Relaxed structures: R-3m LiPb(01-12) on I-42d AgAlS2(101)

6 cells of LiPb(01-12) on 3 of AgAlS2(101), with [01-1-1] along [1-3-1]; the film is strained by −0.7% and −3.5% in the plane and +2.5% along its normal. The learned potential PET-MAD placed the film on the substrate, for up to three pairs of terminations. DFT then relaxed up to 6 Å on each side of the interface, with the rest of the substrate held and the rest of the film rigid, and the same atoms of each slab alone.

The interface (24 Ag, 24 Al, 30 Li, 30 Pb and 48 S atoms), relaxed in r2SCAN+rVV10:
156
Lattice="8.5612 5.8781 0 -8.5612 5.8781 0 0 0 44.8" pbc="T T F"
S -4.347 6.231 6.891
S 1.361 6.231 6.891
S 7.068 6.231 6.891
S -1.622 3.973 7.692
S 4.085 3.973 7.692
S 1.232 9.851 7.692
Al -2.491 1.971 7.907
Al -5.345 7.849 7.907
Al 0.363 7.849 7.907
Al -2.877 5.673 8.442
Al 2.831 5.673 8.442
Al -0.023 11.551 8.442
S 1.316 1.601 8.963
S -1.538 7.479 8.963
S 4.169 7.479 8.963
Ag -0.135 3.585 9.703
Ag -2.989 9.463 9.703
Ag 2.718 9.463 9.703
S -4.016 5.254 10.371
S 1.691 5.254 10.371
S 7.399 5.254 10.371
Ag -5.702 7.072 10.951
Ag 0.005 7.072 10.951
Ag 5.713 7.072 10.951
S -1.427 3.135 11.84
S 4.281 3.135 11.84
S 1.427 9.013 11.84
Al -2.854 4.829 12.244
Al 2.854 4.829 12.244
Al 0 10.707 12.244
S -7.386 6.645 12.868
S -1.679 6.645 12.868
S 4.029 6.645 12.868
Al 0 2.583 13.492
Al -2.854 8.461 13.492
Al 2.854 8.461 13.492
S -4.281 4.276 13.895
S 1.427 4.276 13.895
S -1.427 10.154 13.895
Ag -5.707 6.214 14.739
Ag 0 6.214 14.739
Ag 5.708 6.214 14.739
S -1.175 2.152 15.363
S -4.029 8.03 15.363
S 1.679 8.03 15.363
Ag -2.854 3.968 15.986
Ag 2.854 3.968 15.986
Ag 0 9.846 15.986
S -7.134 5.906 16.83
S -1.427 5.906 16.83
S 4.281 5.906 16.83
Al 0 1.722 17.234
Al -2.854 7.6 17.234
Al 2.854 7.6 17.234
S -4.532 3.538 17.858
S 1.175 3.538 17.858
S -1.679 9.416 17.858
Al -5.707 5.353 18.481
Al 0 5.353 18.481
Al 5.707 5.353 18.481
S -1.427 1.169 18.885
S -4.281 7.047 18.885
S 1.427 7.047 18.885
Ag -2.854 3.107 19.729
Ag 2.854 3.107 19.729
Ag 0 8.985 19.729
S -6.883 4.923 20.352
S -1.175 4.923 20.352
S 4.532 4.923 20.352
Ag -2.912 6.652 20.969
Ag 2.792 6.67 20.993
Ag -0.193 0.703 21.092
S 1.321 2.699 21.721
S -1.518 8.65 21.698
S 4.28 8.597 21.768
Al -5.728 4.384 22.207
Al -0.073 4.407 22.252
Al 5.663 4.465 22.256
S -4.493 6.173 22.858
S 1.173 6.198 22.861
S 6.827 6.224 23.097
Al 2.788 2.105 23.304
Al -0.06 8.068 23.289
Al -3.023 2.182 23.559
S 1.294 9.823 23.776
S 4.19 3.812 23.859
S -1.506 3.883 23.951
Ag 2.482 5.546 25.022
Ag -3.049 5.878 25.023
S 1.758 1.602 25.214
S -1.084 7.638 25.195
S 4.137 7.709 25.28
Ag -0.669 0.543 25.54
Li 1.766 8.316 25.622
Ag 0.383 3.719 25.813
Ag -5.658 5.184 25.816
Ag -2.122 9.897 25.807
Li 3.642 2.967 26.132
Li -0.854 5.889 26.831
Li -4.002 3.338 27.075
Pb 4.965 5.884 27.393
Li 1.591 1.326 27.576
Pb -3.827 6.384 27.831
Pb -1.217 2.461 27.895
Pb 1.872 5.047 27.871
Li 7.675 5.433 28.095
Pb 1.645 9.998 28.115
Pb -1.299 8.524 28.266
Pb 3.108 2.724 29.866
Pb -2.618 4.488 30.121
Pb 0.3 0.823 30.334
Pb 0.254 6.591 30.274
Li 5.872 7.396 30.254
Pb 3.103 8.502 30.345
Li 0.257 3.71 30.373
Pb 5.952 4.507 30.446
Li -5.451 5.636 30.35
Li 3.15 5.606 30.416
Li -2.761 7.385 30.509
Li 0.277 9.632 30.574
Li 1.832 1.431 32.879
Pb -1.022 2.411 32.879
Li -3.876 3.39 32.879
Li 4.685 3.39 32.879
Pb 1.832 4.37 32.879
Li -1.022 5.35 32.879
Li 7.539 5.35 32.879
Pb -3.876 6.329 32.879
Pb 4.685 6.329 32.879
Li 1.832 7.309 32.879
Pb -1.022 8.289 32.879
Pb 1.832 10.248 32.879
Li 0.397 3.397 35.375
Li -5.311 5.357 35.375
Li 3.25 5.357 35.375
Li -2.457 7.316 35.375
Li 6.104 7.316 35.375
Li 0.397 9.275 35.375
Pb 0.394 0.456 35.461
Pb 3.248 2.416 35.461
Pb -2.459 4.375 35.461
Pb 6.102 4.375 35.461
Pb 0.394 6.334 35.461
Pb 3.248 8.294 35.461
Li 1.829 1.434 37.945
Pb -1.025 2.413 37.93
Li -3.879 3.393 37.945
Li 4.682 3.393 37.945
Pb 1.828 4.373 37.93
Li -1.025 5.352 37.945
Li 7.536 5.352 37.945
Pb -3.879 6.332 37.93
Pb 4.682 6.332 37.93
Li 1.828 7.311 37.945
Pb -1.025 8.291 37.93
Pb 1.828 10.251 37.93

The strained slab of R-3m LiPb(01-12) alone (30 Li and 30 Pb atoms), relaxed in r2SCAN+rVV10:
60
Lattice="8.5612 5.8781 0 -8.5612 5.8781 0 0 0 24" pbc="T T F"
Li 1.711 1.588 6.914
Li -3.996 3.544 6.925
Li 4.57 3.545 6.904
Li -1.14 5.509 6.922
Li 7.426 5.509 6.908
Li 1.723 7.467 6.921
Pb -1.146 2.58 7.061
Pb 1.711 4.538 7.059
Pb -4.003 6.496 7.065
Pb 4.568 6.494 7.057
Pb -1.14 8.459 7.064
Pb 1.709 10.415 7.062
Pb 0.124 0.829 9.414
Pb 2.982 2.785 9.411
Pb -2.728 4.745 9.422
Pb 5.836 4.742 9.41
Pb 0.128 6.705 9.42
Pb 2.979 8.665 9.425
Li 0.116 3.787 9.562
Li -5.6 5.747 9.564
Li 2.971 5.744 9.56
Li -2.739 7.704 9.562
Li 5.818 7.702 9.561
Li 0.112 9.668 9.564
Li 1.707 1.601 12.01
Pb -1.147 2.581 12.01
Li -4.001 3.561 12.01
Li 4.561 3.561 12.01
Pb 1.707 4.54 12.01
Li -1.147 5.52 12.01
Li 7.414 5.52 12.01
Pb -4.001 6.5 12.01
Pb 4.561 6.5 12.01
Li 1.707 7.48 12.01
Pb -1.147 8.459 12.01
Pb 1.707 10.419 12.01
Li 0.272 3.568 14.506
Li -5.436 5.527 14.506
Li 3.125 5.527 14.506
Li -2.582 7.487 14.506
Li 5.979 7.487 14.506
Li 0.272 9.446 14.506
Pb 0.269 0.627 14.592
Pb 3.123 2.586 14.592
Pb -2.584 4.546 14.592
Pb 5.977 4.546 14.592
Pb 0.269 6.505 14.592
Pb 3.123 8.464 14.592
Li 1.704 1.604 17.076
Pb -1.15 2.584 17.06
Li -4.004 3.563 17.076
Li 4.557 3.563 17.076
Pb 1.703 4.543 17.06
Li -1.15 5.523 17.076
Li 7.411 5.523 17.076
Pb -4.004 6.503 17.06
Pb 4.557 6.503 17.06
Li 1.704 7.482 17.076
Pb -1.15 8.462 17.06
Pb 1.703 10.421 17.06

The interface (24 Ag, 24 Al, 30 Li, 30 Pb and 48 S atoms), relaxed in r2SCAN+rVV10:
156
Lattice="8.5612 5.8781 0 -8.5612 5.8781 0 0 0 44.8" pbc="T T F"
S -3.704 2.576 6.739
S 2.004 2.576 6.739
S -0.85 8.454 6.739
Ag 0.199 1.154 7.216
Ag -2.655 7.032 7.216
Ag 3.053 7.032 7.216
Ag -5.409 3.887 7.998
Ag 0.299 3.887 7.998
Ag -2.555 9.765 7.998
S -4.406 6.165 8.545
S 1.302 6.165 8.545
S 7.01 6.165 8.545
Al -2.93 2.108 8.758
Al 2.778 2.108 8.758
Al -0.076 7.986 8.758
S -1.7 3.885 9.484
S 4.008 3.885 9.484
S 1.154 9.763 9.484
Al -2.849 5.718 10.136
Al 2.859 5.718 10.136
Al 0.005 11.596 10.136
S 1.434 1.535 10.521
S -1.419 7.413 10.521
S 4.288 7.413 10.521
Ag -0.021 3.453 11.359
Ag -2.875 9.331 11.359
Ag 2.833 9.331 11.359
S -4.029 5.259 11.994
S 1.679 5.259 11.994
S 7.386 5.259 11.994
Ag -5.707 7.075 12.617
Ag 0 7.075 12.617
Ag 5.707 7.075 12.617
S -1.427 3.135 13.461
S 4.281 3.135 13.461
S 1.427 9.013 13.461
Al -2.854 4.829 13.865
Al 2.854 4.829 13.865
Al 0 10.707 13.865
S -7.386 6.645 14.489
S -1.679 6.645 14.489
S 4.029 6.645 14.489
Al 0 2.583 15.112
Al -2.854 8.461 15.112
Al 2.854 8.461 15.112
S -4.281 4.276 15.516
S 1.427 4.276 15.516
S -1.427 10.154 15.516
Ag -5.707 6.214 16.36
Ag 0 6.214 16.36
Ag 5.708 6.214 16.36
S -1.175 2.152 16.983
S -4.029 8.03 16.983
S 1.679 8.03 16.983
Ag -2.854 3.968 17.607
Ag 2.854 3.968 17.607
Ag 0 9.846 17.607
S -7.134 5.906 18.451
S -1.427 5.906 18.451
S 4.281 5.906 18.451
Al 0 1.722 18.855
Al -2.854 7.6 18.855
Al 2.854 7.6 18.855
S -4.532 3.538 19.478
S 1.175 3.538 19.478
S -1.679 9.416 19.478
Al -5.707 5.353 20.102
Al 0 5.353 20.102
Al 5.707 5.353 20.102
S -1.407 1.149 20.524
S 1.468 7.006 20.547
S -4.299 7.068 20.502
Ag -2.812 3.108 21.311
Ag 0.025 8.934 21.316
Ag 2.78 3.082 21.43
S -6.922 4.938 21.932
S 4.454 4.962 21.941
S -1.147 4.908 21.982
Ag -2.806 6.747 22.534
Ag -0.019 0.895 22.643
Ag 2.668 6.689 22.84
S 4.288 8.625 23.353
S -1.434 8.701 23.399
S 1.417 2.764 23.567
Al -5.639 4.501 23.714
Al 5.633 4.447 23.771
Al -0.001 4.511 23.881
S -4.47 6.296 24.401
S 6.784 6.272 24.511
S 1.016 6.326 24.763
Al -2.98 2.255 25.151
Al -0.132 8.287 25.215
Al 2.853 2.16 25.263
S 4.165 4.031 25.426
S 1.515 9.857 25.366
S -1.412 3.889 25.518
Li -8.413 5.828 25.886
Li -3.438 5.032 26.127
Li 5.585 5.588 26.661
Li -0.311 5.633 26.892
Pb -1.116 9.314 27.685
Li 2.091 9.741 27.675
Li 3.96 3.472 27.772
Pb -6.187 6.854 27.849
Pb 4.606 8.268 27.776
Pb -0.962 1.527 28.145
Pb 2.411 6.136 28.099
Pb -2.969 6.931 28.057
Pb 0.791 8.296 30.144
Pb 0.958 2.615 30.336
Li -2.059 3.251 30.329
Li -7.651 5.436 30.251
Li -2.229 9.053 30.326
Pb -4.844 4.406 30.54
Pb 3.69 4.488 30.508
Li -4.825 7.4 30.474
Li 3.72 7.388 30.519
Li 0.878 5.48 30.58
Pb 6.583 6.058 30.724
Pb -1.944 6.183 30.747
Li -0.36 1.156 32.995
Li 2.493 3.115 32.995
Pb -0.36 4.095 32.995
Li -3.214 5.075 32.995
Li 5.347 5.075 32.995
Pb -6.068 6.054 32.995
Pb 2.493 6.054 32.995
Li -0.361 7.034 32.995
Pb -3.214 8.014 32.995
Pb 5.347 8.014 32.995
Li 2.493 8.993 32.995
Pb -0.36 9.973 32.995
Li -1.796 3.123 35.491
Li 1.058 5.082 35.491
Li -4.649 7.041 35.491
Li 3.912 7.041 35.491
Li -1.796 9.001 35.491
Li 1.058 10.96 35.491
Pb 1.056 2.141 35.577
Pb -4.652 4.1 35.577
Pb 3.91 4.1 35.577
Pb -1.798 6.059 35.577
Pb 6.763 6.06 35.577
Pb 1.056 8.019 35.577
Pb -0.364 4.098 38.045
Pb -6.071 6.057 38.045
Pb 2.49 6.057 38.045
Pb -3.218 8.017 38.045
Pb 5.344 8.017 38.045
Pb -0.364 9.976 38.045
Li -0.364 1.159 38.061
Li 2.49 3.118 38.061
Li -3.217 5.077 38.061
Li 5.344 5.077 38.061
Li -0.364 7.037 38.061
Li 2.49 8.996 38.061
